Relaxed point defects in NaMn6P7O24 (P21/m)

Each is one defect in a periodic cell, named by the atoms that it adds and removes. Nearby atoms may have rearranged, and its site needn't be the most stable one. Unless it was free, the lattice is the bulk crystal's, which may come from another functional.

One O vacancy (Mn36Na6O143P42), relaxed in r2SCAN+U:
227
Lattice="-7.3326 0 6.2851 -23.4443 0 6.2852 0 -26.6805 0" pbc="T T T"
O -0.434 -22.281 0.304
O -0.434 -17.745 0.333
O -3.475 -25.996 1.045
O -3.452 -13.99 1.141
P -1.67 -22.208 1.192
P -1.678 -17.819 1.211
P -4.185 -0.652 1.245
O -2.454 -23.501 1.291
O -2.459 -16.523 1.311
P -4.186 -12.664 1.328
O -3.911 -6.659 1.357
Mn -5.178 -4.857 1.716
Mn -5.228 -8.476 1.774
O -2.994 -1.545 1.81
Mn -6.94 -25.513 1.943
O -3.048 -11.721 1.933
Mn -6.954 -14.5 1.987
O -5.324 -12.778 2.333
O -5.306 -0.568 2.273
P -7.784 -10.412 2.443
O -8.818 -9.327 2.396
O -8.836 -4.011 2.416
O -3.444 -3.988 2.396
P -7.785 -2.947 2.377
O -5.346 -24.139 2.451
O -6.76 -21.5 2.498
O -6.772 -18.521 2.517
O -5.351 -15.875 2.481
O -3.409 -9.257 2.543
Na -4.96 -20.005 2.702
Na -7.706 -6.7 3.365
Na -13.077 -6.544 3.569
O -11.202 -5.194 3.741
O -5.883 -5.2 3.687
P -10.219 -23.731 3.831
P -4.85 -23.749 3.839
O -9.202 -22.63 3.796
O -12.658 -10.805 3.82
O -7.331 -10.785 3.85
O -5.904 -8.152 3.781
O -11.296 -8.147 3.786
O -12.653 -2.57 3.766
O -7.281 -2.546 3.758
O -12.689 -26.132 3.943
O -7.316 -26.118 3.943
O -9.171 -17.326 3.854
P -10.222 -16.26 3.875
P -4.844 -16.262 3.865
O -12.716 -13.888 3.981
O -7.338 -13.898 3.986
Mn -11.055 -12.152 4.322
Mn -5.701 -12.138 4.325
Mn -11.064 -1.194 4.273
Mn -5.686 -1.187 4.271
O -14.99 -25.123 4.396
O -9.599 -25.084 4.406
O -9.647 -14.882 4.445
Mn -12.792 -21.793 4.503
Mn -7.42 -21.792 4.502
Mn -12.776 -18.224 4.529
Mn -7.413 -18.219 4.524
O -15.027 -14.874 4.454
O -16.749 -23.427 4.781
O -11.383 -23.418 4.777
O -6.016 -23.419 4.779
O -16.753 -16.601 4.818
O -11.384 -16.593 4.819
O -6.004 -16.596 4.81
O -16.685 -20.006 4.933
O -14.141 -20.006 4.888
O -11.315 -20.008 4.933
O -8.77 -20.002 4.892
O -5.945 -20.005 4.932
O -10.17 -10.146 4.936
P -13.819 -26.043 4.96
P -8.442 -26.025 4.963
P -13.84 -13.96 5.003
P -8.458 -13.984 5.013
P -16.365 -4.55 5.009
P -10.95 -4.488 5.048
O -15.537 -3.276 4.978
O -10.181 -3.186 4.956
P -10.975 -8.867 5.073
O -14.538 -0.699 5.144
O -9.173 -0.671 5.143
O -9.171 -12.652 5.223
O -14.561 -12.621 5.179
O -15.418 -9.816 5.311
P -16.304 -8.595 5.281
P -20.772 -20.013 5.723
P -15.4 -20.007 5.724
P -10.031 -20.008 5.724
Mn -18.989 -10.659 5.746
O -15.35 -5.637 5.709
Mn -19.004 -2.65 5.697
Mn -13.638 -2.647 5.702
Mn -8.257 -2.618 5.694
Mn -13.609 -10.704 5.786
Mn -8.269 -10.703 5.777
O -20.658 -5.46 5.814
O -20.636 -7.93 5.881
O -9.9 -7.91 5.867
O -9.883 -5.426 5.878
O -17.6 -4.455 5.903
O -12.208 -4.422 5.911
O -12.183 -8.983 5.988
O -17.669 -8.817 5.959
O -22.719 -1.286 6.229
O -17.349 -1.296 6.226
O -11.982 -1.295 6.233
O -18.727 -25.415 6.275
O -13.363 -25.416 6.268
O -7.98 -25.411 6.275
O -18.738 -14.608 6.314
O -13.372 -14.58 6.311
O -7.995 -14.63 6.309
O -22.72 -12.06 6.285
O -17.336 -12.02 6.281
O -11.96 -12.047 6.297
O -18.505 -22.281 6.592
O -13.137 -22.281 6.591
O -18.503 -17.748 6.618
O -13.13 -17.737 6.62
O -20.83 -21.264 6.674
O -15.457 -21.252 6.683
O -10.086 -21.253 6.683
O -20.823 -18.78 6.698
O -15.452 -18.768 6.691
O -10.089 -18.77 6.693
P -15.502 -6.93 6.651
Mn -22.443 -24.072 6.797
Mn -17.074 -24.072 6.796
Mn -11.708 -24.063 6.794
Mn -22.448 -15.97 6.831
Mn -17.083 -15.957 6.836
Mn -11.713 -15.932 6.829
P -20.711 -6.672 6.817
P -9.963 -6.674 6.834
O -16.168 -26.011 7.339
O -14.15 -7.06 7.325
O -21.535 -26.017 7.357
O -21.553 -14.04 7.381
O -16.183 -14.013 7.37
P -19.746 -22.211 7.474
P -14.374 -22.206 7.479
P -19.743 -17.827 7.501
P -14.375 -17.814 7.496
P -22.262 -0.666 7.54
P -16.881 -0.667 7.53
O -20.525 -23.509 7.573
O -15.156 -23.501 7.581
O -20.527 -16.534 7.603
O -15.158 -16.519 7.597
P -22.261 -12.703 7.582
P -16.89 -12.676 7.582
O -24.807 -6.691 7.648
O -21.98 -6.67 7.638
O -19.443 -6.644 7.629
O -16.624 -6.686 7.668
O -19.332 -3.281 7.717
O -13.956 -3.299 7.723
O -24.684 -3.238 7.716
O -19.367 -10.069 7.772
O -13.904 -10.137 7.841
O -24.706 -10.046 7.784
Mn -23.31 -4.888 7.988
Mn -17.914 -4.907 7.998
Mn -23.303 -8.429 8.114
Mn -17.973 -8.443 8.082
O -21.099 -1.596 8.103
O -15.689 -1.578 8.068
Mn -25.02 -25.513 8.228
Mn -19.641 -25.514 8.23
O -21.069 -11.819 8.156
O -15.708 -11.791 8.168
Mn -25.014 -14.529 8.268
Mn -19.654 -14.511 8.271
O -23.39 -12.788 8.603
O -18.021 -12.769 8.597
O -23.387 -0.575 8.562
O -17.998 -0.586 8.561
O -23.423 -24.137 8.733
O -18.05 -24.136 8.734
P -20.513 -10.43 8.724
O -21.521 -4.051 8.701
P -20.49 -2.961 8.667
P -25.843 -2.916 8.662
O -24.835 -21.503 8.783
O -19.475 -21.505 8.78
O -24.848 -18.525 8.802
O -19.466 -18.533 8.806
O -23.422 -15.888 8.776
O -18.059 -15.881 8.773
P -25.842 -10.365 8.759
O -21.594 -9.396 8.762
Na -17.659 -20.05 8.99
Na -23.037 -20.017 8.986
Na -25.775 -6.73 9.876
O -24.037 -5.129 9.944
P -22.921 -23.752 10.118
O -27.255 -22.67 10.102
O -21.885 -22.669 10.095
O -27.245 -17.336 10.123
O -25.278 -10.757 10.124
O -25.351 -2.533 10.052
O -25.403 -26.116 10.226
O -21.863 -17.318 10.151
P -22.921 -16.26 10.166
O -23.794 -7.968 10.189
O -25.389 -13.894 10.281
Mn -23.818 -12.247 10.607
Mn -23.756 -1.204 10.563
O -27.705 -25.118 10.703
O -27.696 -14.889 10.719
Mn -25.49 -21.799 10.789
Mn -25.489 -18.226 10.811
O -26.845 -20.009 11.173
O -28.271 -10.157 11.247
O -28.262 -3.213 11.194
P -26.524 -26.038 11.252
P -26.529 -13.976 11.295
P -29.056 -4.502 11.289
P -29.064 -8.865 11.368
O -27.241 -0.693 11.44
O -27.232 -12.636 11.477
O -30.297 -4.42 12.169
O -30.284 -8.948 12.273
